Relaxed structures: P-1 HfZrO4(001) [baddeleyite (001)] on R-3m Bi2Te2S(0001)

3 cells of HfZrO4(001) on 5 of Bi2Te2S(0001), with [110] along [10-10]; the film is strained by +1.2% and −2.7% in the plane and +0.7% along its normal. The learned potential PET-MAD placed the film on the substrate, for up to three pairs of terminations. DFT then relaxed up to 6 Å on each side of the interface, with the rest of the substrate held and the rest of the film rigid, and the same atoms of each slab alone.

The interface (30 Bi, 24 Hf, 96 O, 15 S, 30 Te and 24 Zr atoms), relaxed in r2SCAN+rVV10:
219
Lattice="0 7.3771 0 -10.648 -3.6886 0 0 0 64" pbc="T T F"
Te -10.642 -3.686 6.822
Te -8.512 0.003 6.822
Te -4.253 0.003 6.822
Te -6.383 3.692 6.822
Te -2.124 3.692 6.822
Bi -8.513 -2.454 8.594
Bi -10.643 1.235 8.594
Bi -6.384 1.235 8.594
Bi -2.124 1.235 8.594
Bi -4.254 4.924 8.594
S -10.643 -1.227 10.336
S -6.384 -1.227 10.336
S -8.514 2.462 10.336
S -4.254 2.462 10.336
S -2.125 6.15 10.336
Bi -8.518 0 12.06
Bi -4.259 0 12.06
Bi 0 0 12.06
Bi -6.389 3.689 12.06
Bi -2.13 3.689 12.06
Te -8.518 -2.459 13.837
Te -6.389 1.229 13.837
Te -2.13 1.23 13.837
Te -4.259 4.918 13.837
Te 0 4.918 13.837
Te -6.389 -1.23 17.017
Te -8.518 2.459 17.017
Te -4.259 2.459 17.017
Te 0 2.459 17.017
Te -2.13 6.148 17.017
Bi -8.518 0 18.794
Bi -4.259 0 18.794
Bi 0 0 18.794
Bi -6.389 3.689 18.794
Bi -2.13 3.689 18.794
S -8.518 -2.459 20.524
S -6.389 1.229 20.524
S -2.13 1.23 20.524
S -4.259 4.918 20.524
S 0 4.918 20.524
Bi -6.389 -1.23 22.254
Bi -8.518 2.459 22.254
Bi -4.259 2.459 22.254
Bi 0 2.459 22.254
Bi -2.13 6.148 22.254
Te -8.518 0 24.031
Te -4.259 0 24.031
Te 0 0 24.031
Te -6.389 3.689 24.031
Te -2.13 3.689 24.031
Te -8.518 -2.459 27.21
Te -6.389 1.229 27.21
Te -2.13 1.23 27.21
Te -4.259 4.918 27.21
Te 0 4.918 27.21
Bi -6.389 -1.23 28.988
Bi -8.518 2.459 28.988
Bi -4.259 2.459 28.988
Bi 0 2.459 28.988
Bi -2.13 6.148 28.988
S -8.482 0.046 30.731
S -4.257 0.004 30.711
S -6.359 3.649 30.701
S -2.176 3.713 30.724
S -0.014 7.335 30.708
Bi -10.645 1.204 32.42
Bi -6.407 1.188 32.424
Bi -8.524 -2.497 32.458
Bi -2.143 1.212 32.463
Bi -4.237 4.889 32.454
Te -10.618 -1.281 34.206
Te -6.443 -1.252 34.234
Te -8.528 2.419 34.164
Te -4.214 2.478 34.243
Te -2.132 6.148 34.202
O -4.934 0.457 36.633
O -1.395 4.131 36.632
O -8.503 4.194 36.649
O -1.563 0.703 36.949
O -8.666 0.673 36.955
O -5.123 4.407 36.967
Zr -10.272 -3.222 37.543
Zr -6.711 0.422 37.521
Zr -3.172 4.123 37.52
Hf -10.427 0.517 37.844
Hf -3.322 0.514 37.837
Hf -6.879 4.209 37.852
O -10.218 -1.423 38.33
O -6.653 2.252 38.282
O -3.094 5.944 38.293
O -7.198 -1.236 38.721
O -3.65 2.449 38.701
O -0.096 6.14 38.696
O -5.197 0.322 39.219
O -8.751 4.02 39.23
O -1.654 4.015 39.221
O -9.349 0.535 39.747
O -2.241 0.533 39.738
O -5.803 4.216 39.747
Hf -8.976 -1.48 40.123
Hf -5.427 2.2 40.105
Hf -1.878 5.892 40.108
Zr -5.647 -1.266 40.507
Zr -9.196 2.423 40.505
Zr -2.097 2.423 40.505
O -7.243 2.053 40.908
O -0.146 2.061 40.921
O -3.694 5.744 40.909
O -7.513 -0.89 41.486
O -3.966 2.795 41.475
O -0.415 6.486 41.477
O -8.876 -3.048 41.79
O -5.327 0.638 41.785
O -1.779 4.329 41.787
O -9.148 1.416 42.45
O -2.05 1.416 42.45
O -5.599 5.105 42.45
Zr -7.194 0.965 42.766
Zr -0.095 0.965 42.766
Zr -3.644 4.654 42.766
Hf -7.444 -2.493 43.2
Hf -3.894 1.196 43.2
Hf -0.345 4.884 43.2
O -10.538 -0.797 43.478
O -3.44 -0.797 43.478
O -6.989 2.892 43.478
O -7.744 -0.581 44.162
O -4.195 3.107 44.162
O -0.645 6.796 44.162
O -9.254 -2.774 44.41
O -5.704 0.915 44.41
O -2.155 4.603 44.41
O -10.006 1.132 45.09
O -2.907 1.132 45.09
O -6.457 4.821 45.09
Hf -9.552 -0.862 45.371
Hf -6.003 2.826 45.371
Hf -2.454 6.515 45.371
Zr -6.254 -0.629 45.807
Zr -9.803 3.06 45.807
Zr -2.705 3.06 45.807
O -4.3 -1.083 46.119
O -7.849 2.605 46.119
O -0.751 2.605 46.119
O -8.121 -0.286 46.808
O -1.023 -0.286 46.808
O -4.572 3.403 46.808
O -9.469 -2.439 47.026
O -5.92 1.25 47.026
O -2.37 4.939 47.026
O -6.189 -1.643 47.711
O -9.739 2.046 47.711
O -2.64 2.046 47.711
Zr -7.784 1.595 48.027
Zr -0.685 1.595 48.027
Zr -4.235 5.283 48.027
Hf -8.034 -1.863 48.462
Hf -4.485 1.825 48.462
Hf -0.935 5.514 48.462
O -4.03 -0.167 48.74
O -7.58 3.521 48.74
O -0.481 3.521 48.74
O -8.335 0.048 49.423
O -1.236 0.048 49.423
O -4.785 3.737 49.423
O -9.844 -2.144 49.672
O -6.295 1.544 49.672
O -2.746 5.233 49.672
O -7.047 -1.927 50.352
O -10.596 1.761 50.352
O -3.498 1.761 50.352
Hf -10.143 -0.232 50.633
Hf -3.044 -0.233 50.633
Hf -6.593 3.456 50.633
Zr -6.845 0.001 51.069
Zr -10.394 3.689 51.069
Zr -3.295 3.689 51.069
O -4.89 -0.454 51.381
O -8.44 3.235 51.381
O -1.341 3.235 51.381
O -8.71 0.322 52.045
O -1.611 0.322 52.045
O -5.16 4.011 52.045
O -10.079 -1.83 52.357
O -6.53 1.859 52.357
O -2.981 5.547 52.357
O -6.799 -1.106 52.911
O -10.348 2.583 52.911
O -3.249 2.583 52.911
Zr -4.845 -1.453 53.334
Zr -8.394 2.235 53.334
Zr -1.296 2.235 53.334
Hf -8.614 -1.242 53.72
Hf -5.064 2.446 53.72
Hf -1.515 6.135 53.72
O -4.722 0.429 54.121
O -8.271 4.117 54.121
O -1.173 4.117 54.121
O -8.841 0.635 54.606
O -1.743 0.635 54.606
O -5.292 4.324 54.606
O -10.397 -1.473 55.137
O -6.847 2.216 55.137
O -3.298 5.904 55.137
O -7.369 -1.297 55.519
O -3.82 2.392 55.519
O -0.27 6.081 55.519
Hf -3.609 0.453 56.016
Hf -7.158 4.142 56.016
Hf -0.059 4.142 56.016
Zr -7.308 0.521 56.282
Zr -0.209 0.521 56.282
Zr -3.758 4.21 56.282
O -5.376 0.315 56.923
O -8.925 4.003 56.923
O -1.827 4.003 56.923
O -9.059 0.517 57.209
O -1.96 0.517 57.209
O -5.509 4.206 57.209

The strained slab of P-1 HfZrO4(001) [baddeleyite (001)] alone (24 Hf, 96 O and 24 Zr atoms), relaxed in r2SCAN+rVV10:
144
Lattice="0 7.3771 0 -10.648 -3.6886 0 0 0 33.6" pbc="T T F"
O -4.982 0.46 6.512
O -8.532 4.149 6.512
O -1.433 4.149 6.512
O -8.675 0.671 6.81
O -1.577 0.671 6.81
O -5.126 4.359 6.81
Zr -10.284 -3.235 7.432
Zr -6.735 0.454 7.432
Zr -3.186 4.142 7.432
Hf -10.44 0.519 7.705
Hf -3.342 0.52 7.705
Hf -6.891 4.208 7.705
O -10.229 -1.417 8.195
O -6.68 2.271 8.196
O -3.131 5.96 8.195
O -7.201 -1.243 8.581
O -3.652 2.446 8.581
O -0.102 6.134 8.581
O -5.21 0.339 9.111
O -8.76 4.028 9.111
O -1.661 4.028 9.111
O -9.331 0.543 9.605
O -2.233 0.543 9.605
O -5.782 4.231 9.605
Hf -8.978 -1.472 9.997
Hf -5.429 2.217 9.997
Hf -1.88 5.905 9.997
Zr -5.646 -1.261 10.387
Zr -9.195 2.428 10.387
Zr -2.096 2.428 10.387
O -7.243 2.076 10.803
O -0.144 2.076 10.803
O -3.694 5.765 10.803
O -7.513 -0.881 11.358
O -3.963 2.807 11.358
O -0.414 6.496 11.358
O -8.879 -3.037 11.672
O -5.329 0.651 11.672
O -1.78 4.34 11.672
O -9.15 1.425 12.334
O -2.051 1.425 12.334
O -5.6 5.113 12.334
Zr -7.195 0.973 12.65
Zr -0.096 0.973 12.65
Zr -3.646 4.662 12.65
Hf -7.445 -2.485 13.084
Hf -3.896 1.204 13.084
Hf -0.347 4.893 13.084
O -10.54 -0.789 13.363
O -3.441 -0.789 13.363
O -6.99 2.9 13.363
O -7.745 -0.573 14.046
O -4.196 3.115 14.046
O -0.647 6.804 14.046
O -9.255 -2.766 14.295
O -5.706 0.923 14.295
O -2.157 4.611 14.295
O -10.007 1.14 14.975
O -2.909 1.14 14.975
O -6.458 4.829 14.975
Hf -9.554 -0.854 15.256
Hf -6.004 2.835 15.256
Hf -2.455 6.523 15.256
Zr -6.256 -0.621 15.691
Zr -9.805 3.068 15.691
Zr -2.706 3.068 15.691
O -4.301 -1.075 16.003
O -7.851 2.613 16.003
O -0.752 2.613 16.003
O -8.123 -0.278 16.693
O -1.024 -0.278 16.693
O -4.573 3.411 16.693
O -9.47 -2.43 16.91
O -5.921 1.258 16.91
O -2.372 4.947 16.91
O -6.191 -1.635 17.596
O -9.74 2.054 17.596
O -2.642 2.054 17.596
Zr -7.785 1.603 17.912
Zr -0.687 1.603 17.912
Zr -4.236 5.291 17.912
Hf -8.036 -1.855 18.346
Hf -4.486 1.833 18.346
Hf -0.937 5.522 18.346
O -4.032 -0.159 18.625
O -7.581 3.529 18.625
O -0.482 3.529 18.625
O -8.336 0.056 19.308
O -1.237 0.056 19.308
O -4.787 3.745 19.308
O -9.846 -2.136 19.557
O -6.296 1.552 19.557
O -2.747 5.241 19.557
O -7.048 -1.919 20.236
O -10.598 1.77 20.236
O -3.499 1.77 20.236
Hf -10.144 -0.224 20.518
Hf -3.046 -0.224 20.518
Hf -6.595 3.464 20.518
Zr -6.846 0.009 20.953
Zr -10.395 3.697 20.953
Zr -3.297 3.697 20.953
O -4.892 -0.446 21.265
O -8.441 3.243 21.265
O -1.343 3.243 21.265
O -8.711 0.33 21.929
O -1.612 0.33 21.929
O -5.162 4.019 21.929
O -10.081 -1.822 22.241
O -6.531 1.867 22.241
O -2.982 5.556 22.241
O -6.8 -1.098 22.795
O -10.349 2.591 22.795
O -3.251 2.591 22.795
Zr -4.846 -1.445 23.219
Zr -8.396 2.243 23.219
Zr -1.297 2.243 23.219
Hf -8.615 -1.234 23.605
Hf -5.066 2.454 23.605
Hf -1.516 6.143 23.605
O -4.723 0.437 24.006
O -8.273 4.126 24.006
O -1.174 4.126 24.006
O -8.842 0.643 24.49
O -1.744 0.643 24.49
O -5.293 4.332 24.49
O -10.398 -1.465 25.022
O -6.849 2.224 25.022
O -3.299 5.912 25.022
O -7.37 -1.288 25.404
O -3.821 2.4 25.404
O -0.272 6.089 25.404
Hf -3.61 0.461 25.9
Hf -7.159 4.15 25.9
Hf -0.061 4.15 25.9
Zr -7.309 0.529 26.166
Zr -0.21 0.529 26.166
Zr -3.76 4.218 26.166
O -5.377 0.323 26.807
O -8.927 4.011 26.807
O -1.828 4.011 26.807
O -9.06 0.525 27.094
O -1.962 0.525 27.094
O -5.511 4.214 27.094

The interface (30 Bi, 24 Hf, 96 O, 15 S, 30 Te and 24 Zr atoms), relaxed in r2SCAN+rVV10:
219
Lattice="0 7.3771 0 -10.648 -3.6886 0 0 0 64" pbc="T T F"
Te -10.642 -3.686 6.872
Te -8.512 0.003 6.872
Te -4.253 0.003 6.872
Te -6.383 3.692 6.872
Te -2.124 3.692 6.872
Bi -8.513 -2.454 8.643
Bi -10.643 1.235 8.643
Bi -6.384 1.235 8.643
Bi -2.124 1.235 8.643
Bi -4.254 4.924 8.643
S -10.643 -1.227 10.386
S -6.384 -1.227 10.386
S -8.514 2.462 10.386
S -4.254 2.462 10.386
S -2.125 6.15 10.386
Bi -8.518 0 12.11
Bi -4.259 0 12.11
Bi 0 0 12.11
Bi -6.389 3.689 12.11
Bi -2.13 3.689 12.11
Te -8.518 -2.459 13.887
Te -6.389 1.229 13.887
Te -2.13 1.23 13.887
Te -4.259 4.918 13.887
Te 0 4.918 13.887
Te -6.389 -1.23 17.067
Te -8.518 2.459 17.067
Te -4.259 2.459 17.067
Te 0 2.459 17.067
Te -2.13 6.148 17.067
Bi -8.518 0 18.844
Bi -4.259 0 18.844
Bi 0 0 18.844
Bi -6.389 3.689 18.844
Bi -2.13 3.689 18.844
S -8.518 -2.459 20.574
S -6.389 1.229 20.574
S -2.13 1.23 20.574
S -4.259 4.918 20.574
S 0 4.918 20.574
Bi -6.389 -1.23 22.304
Bi -8.518 2.459 22.304
Bi -4.259 2.459 22.304
Bi 0 2.459 22.304
Bi -2.13 6.148 22.304
Te -8.518 0 24.081
Te -4.259 0 24.081
Te 0 0 24.081
Te -6.389 3.689 24.081
Te -2.13 3.689 24.081
Te -8.518 -2.459 27.26
Te -6.389 1.229 27.26
Te -2.13 1.23 27.26
Te -4.259 4.918 27.26
Te 0 4.918 27.26
Bi -6.389 -1.23 29.037
Bi -8.518 2.459 29.037
Bi -4.259 2.459 29.037
Bi 0 2.459 29.037
Bi -2.13 6.148 29.037
S -4.298 -0.008 30.748
S -2.106 3.722 30.749
S -8.491 -0.011 30.766
S -10.589 3.676 30.765
S -6.455 3.701 30.773
Bi -8.542 -2.509 32.505
Bi -6.354 1.179 32.497
Bi -2.134 1.185 32.491
Bi -4.253 4.85 32.481
Bi -0.012 4.843 32.502
Te -6.373 -1.243 34.24
Te -2.142 6.11 34.186
Te -8.488 2.441 34.255
Te -4.209 2.421 34.259
Te -0.075 2.424 34.294
O -9.177 0.448 36.592
O -2.073 0.571 36.592
O -5.616 4.185 36.59
O -9.383 -3.069 36.934
O -5.842 0.672 36.933
O -2.298 4.367 36.916
Hf -5.596 -1.353 37.431
Hf -9.11 2.292 37.436
Hf -2.036 2.386 37.445
Zr -9.248 -1.232 37.732
Zr -5.681 2.504 37.741
Zr -2.133 6.232 37.73
O -0.215 5.954 38.24
O -7.322 -1.413 38.265
O -3.76 2.299 38.288
O -4.029 -0.808 38.617
O -7.571 2.858 38.649
O -0.483 2.86 38.66
O -8.994 0.76 39.15
O -1.893 0.733 39.158
O -5.443 4.457 39.152
O -9.252 -2.28 39.682
O -5.699 1.413 39.684
O -2.156 5.113 39.663
Zr -3.73 1.005 40.083
Zr -7.28 4.695 40.086
Zr -0.184 4.698 40.077
Hf -7.502 1.197 40.5
Hf -0.406 1.197 40.502
Hf -3.949 4.881 40.5
O -7.141 -0.786 40.846
O -3.588 2.903 40.85
O -0.041 6.591 40.843
O -4.287 -0.577 41.413
O -7.837 3.116 41.418
O -0.74 3.119 41.417
O -9.348 0.935 41.752
O -2.249 0.936 41.755
O -5.798 4.623 41.754
O -10.08 -2.542 42.412
O -6.53 1.146 42.412
O -2.981 4.835 42.412
Hf -6.077 -0.848 42.694
Hf -9.626 2.841 42.694
Hf -2.527 2.841 42.694
Zr -9.877 -0.614 43.129
Zr -2.779 -0.614 43.129
Zr -6.328 3.074 43.129
O -7.923 -1.069 43.441
O -4.374 2.62 43.441
O -0.824 6.308 43.441
O -4.646 -0.271 44.13
O -8.195 3.417 44.13
O -1.096 3.417 44.13
O -9.543 1.264 44.348
O -2.444 1.264 44.348
O -5.994 4.953 44.348
O -9.813 -1.628 45.033
O -6.263 2.06 45.033
O -2.714 5.749 45.033
Zr -7.858 -2.08 45.349
Zr -4.308 1.609 45.349
Zr -0.759 5.298 45.349
Hf -8.108 1.84 45.783
Hf -1.009 1.84 45.783
Hf -4.559 5.528 45.783
O -7.653 -0.153 46.062
O -0.555 -0.153 46.062
O -4.104 3.536 46.062
O -4.859 0.063 46.745
O -8.408 3.751 46.745
O -1.31 3.751 46.745
O -6.369 -2.13 46.994
O -9.918 1.559 46.994
O -2.819 1.559 46.994
O -7.121 1.776 47.674
O -0.022 1.776 47.674
O -3.571 5.465 47.674
Hf -6.667 -0.218 47.955
Hf -10.217 3.47 47.955
Hf -3.118 3.471 47.955
Zr -10.468 0.015 48.391
Zr -3.369 0.015 48.391
Zr -6.918 3.704 48.391
O -8.514 -0.439 48.703
O -1.415 -0.439 48.703
O -4.964 3.249 48.703
O -5.236 0.358 49.392
O -8.785 4.047 49.392
O -1.687 4.047 49.392
O -6.584 -1.795 49.609
O -10.133 1.894 49.609
O -3.035 1.894 49.609
O -10.403 -0.999 50.295
O -3.304 -0.999 50.295
O -6.854 2.69 50.295
Zr -8.448 -1.45 50.611
Zr -4.899 2.238 50.611
Zr -1.35 5.927 50.611
Hf -5.149 -1.219 51.045
Hf -8.698 2.469 51.045
Hf -1.6 2.469 51.045
O -8.244 0.477 51.324
O -1.145 0.477 51.324
O -4.694 4.165 51.324
O -8.969 -3.004 51.975
O -5.419 0.684 51.975
O -1.87 4.373 51.975
O -6.937 -1.487 52.327
O -10.487 2.202 52.327
O -3.388 2.202 52.327
O -4.058 -1.275 52.873
O -7.607 2.413 52.873
O -0.509 2.413 52.873
Hf -7.271 0.423 53.248
Hf -0.172 0.423 53.248
Hf -3.722 4.112 53.248
Zr -3.934 0.609 53.65
Zr -7.483 4.298 53.65
Zr -0.385 4.298 53.65
O -9.063 0.264 54.105
O -1.965 0.265 54.105
O -5.514 3.953 54.105
O -9.313 -2.825 54.572
O -5.764 0.864 54.572
O -2.215 4.552 54.572
O -7.223 -1.21 55.105
O -3.674 2.478 55.105
O -0.125 6.167 55.105
O -3.893 -0.679 55.456
O -7.442 3.009 55.456
O -0.344 3.009 55.456
Zr -9.091 -0.863 56.051
Zr -5.541 2.825 56.051
Zr -1.992 6.514 56.051
Hf -5.639 -0.717 56.275
Hf -9.188 2.972 56.275
Hf -2.09 2.972 56.275
O -8.992 0.991 56.873
O -1.893 0.991 56.873
O -5.443 4.68 56.873
O -9.171 -2.6 57.157
O -5.621 1.088 57.157
O -2.072 4.777 57.157

The strained slab of P-1 HfZrO4(001) [baddeleyite (001)] alone (24 Hf, 96 O and 24 Zr atoms), relaxed in r2SCAN+rVV10:
144
Lattice="0 7.3771 0 -10.648 -3.6886 0 0 0 33.6" pbc="T T F"
O -9.168 0.525 6.51
O -2.056 0.572 6.509
O -5.611 4.234 6.51
O -9.342 -3.054 6.824
O -5.807 0.656 6.828
O -2.259 4.365 6.825
Hf -5.584 -1.351 7.399
Hf -9.129 2.319 7.399
Hf -2.039 2.367 7.396
Zr -9.235 -1.205 7.621
Zr -5.684 2.505 7.626
Zr -2.131 6.22 7.625
O -7.33 -1.376 8.205
O -3.778 2.325 8.212
O -0.227 6.004 8.205
O -4.003 -0.805 8.562
O -7.551 2.87 8.57
O -0.456 2.874 8.565
O -9.001 0.792 9.085
O -1.903 0.788 9.087
O -5.451 4.487 9.086
O -9.258 -2.292 9.582
O -5.706 1.4 9.586
O -2.159 5.094 9.582
Zr -3.739 1.021 10.013
Zr -7.289 4.71 10.013
Zr -0.192 4.711 10.011
Hf -7.5 1.209 10.428
Hf -0.403 1.207 10.429
Hf -3.948 4.896 10.429
O -7.158 -0.775 10.786
O -3.607 2.915 10.787
O -0.059 6.602 10.787
O -4.29 -0.563 11.345
O -7.84 3.126 11.345
O -0.742 3.126 11.344
O -9.353 0.949 11.687
O -2.254 0.95 11.688
O -5.803 4.638 11.687
O -10.079 -2.527 12.344
O -6.53 1.161 12.344
O -2.981 4.85 12.344
Hf -6.077 -0.833 12.625
Hf -9.626 2.856 12.625
Hf -2.527 2.856 12.625
Zr -9.877 -0.6 13.06
Zr -2.778 -0.6 13.06
Zr -6.328 3.089 13.06
O -7.923 -1.054 13.372
O -4.374 2.634 13.372
O -0.824 6.323 13.372
O -4.646 -0.257 14.062
O -8.195 3.432 14.062
O -1.096 3.432 14.062
O -9.543 1.279 14.279
O -2.444 1.279 14.279
O -5.993 4.968 14.279
O -9.812 -1.614 14.965
O -6.263 2.075 14.965
O -2.714 5.764 14.965
Zr -7.858 -2.065 15.281
Zr -4.308 1.624 15.281
Zr -0.759 5.312 15.281
Hf -8.108 1.855 15.715
Hf -1.009 1.855 15.715
Hf -4.559 5.543 15.715
O -7.653 -0.138 15.993
O -0.554 -0.138 15.993
O -4.104 3.551 15.993
O -4.859 0.077 16.677
O -8.408 3.766 16.677
O -1.31 3.766 16.677
O -6.369 -2.115 16.925
O -9.918 1.573 16.925
O -2.819 1.573 16.925
O -7.121 1.791 17.605
O -0.022 1.791 17.605
O -3.571 5.479 17.605
Hf -6.667 -0.203 17.887
Hf -10.216 3.485 17.887
Hf -3.118 3.485 17.887
Zr -10.467 0.03 18.322
Zr -3.369 0.03 18.322
Zr -6.918 3.718 18.322
O -8.513 -0.425 18.634
O -1.415 -0.425 18.634
O -4.964 3.264 18.634
O -5.236 0.373 19.323
O -8.785 4.061 19.323
O -1.687 4.061 19.323
O -6.584 -1.78 19.541
O -10.133 1.909 19.541
O -3.035 1.909 19.541
O -10.403 -0.984 20.226
O -3.304 -0.984 20.226
O -6.854 2.705 20.226
Zr -8.448 -1.435 20.542
Zr -4.899 2.253 20.542
Zr -1.349 5.942 20.542
Hf -5.149 -1.205 20.977
Hf -8.698 2.484 20.977
Hf -1.6 2.484 20.977
O -8.244 0.491 21.255
O -1.145 0.491 21.255
O -4.694 4.18 21.255
O -8.969 -2.99 21.907
O -5.419 0.699 21.907
O -1.87 4.388 21.907
O -6.937 -1.472 22.258
O -10.486 2.217 22.258
O -3.388 2.217 22.258
O -4.058 -1.261 22.805
O -7.607 2.428 22.805
O -0.508 2.428 22.805
Hf -7.271 0.438 23.179
Hf -0.172 0.438 23.179
Hf -3.721 4.127 23.179
Zr -3.934 0.624 23.581
Zr -7.483 4.312 23.581
Zr -0.385 4.312 23.581
O -9.063 0.279 24.037
O -1.965 0.279 24.037
O -5.514 3.968 24.037
O -9.313 -2.81 24.503
O -5.764 0.878 24.503
O -2.215 4.567 24.503
O -7.223 -1.196 25.036
O -3.674 2.493 25.036
O -0.125 6.181 25.036
O -3.893 -0.665 25.388
O -7.442 3.024 25.388
O -0.344 3.024 25.388
Zr -9.091 -0.849 25.983
Zr -5.541 2.84 25.983
Zr -1.992 6.528 25.983
Hf -5.639 -0.702 26.207
Hf -9.188 2.987 26.207
Hf -2.09 2.987 26.207
O -8.992 1.006 26.804
O -1.893 1.006 26.804
O -5.443 4.695 26.804
O -9.17 -2.586 27.089
O -5.621 1.103 27.089
O -2.072 4.792 27.089
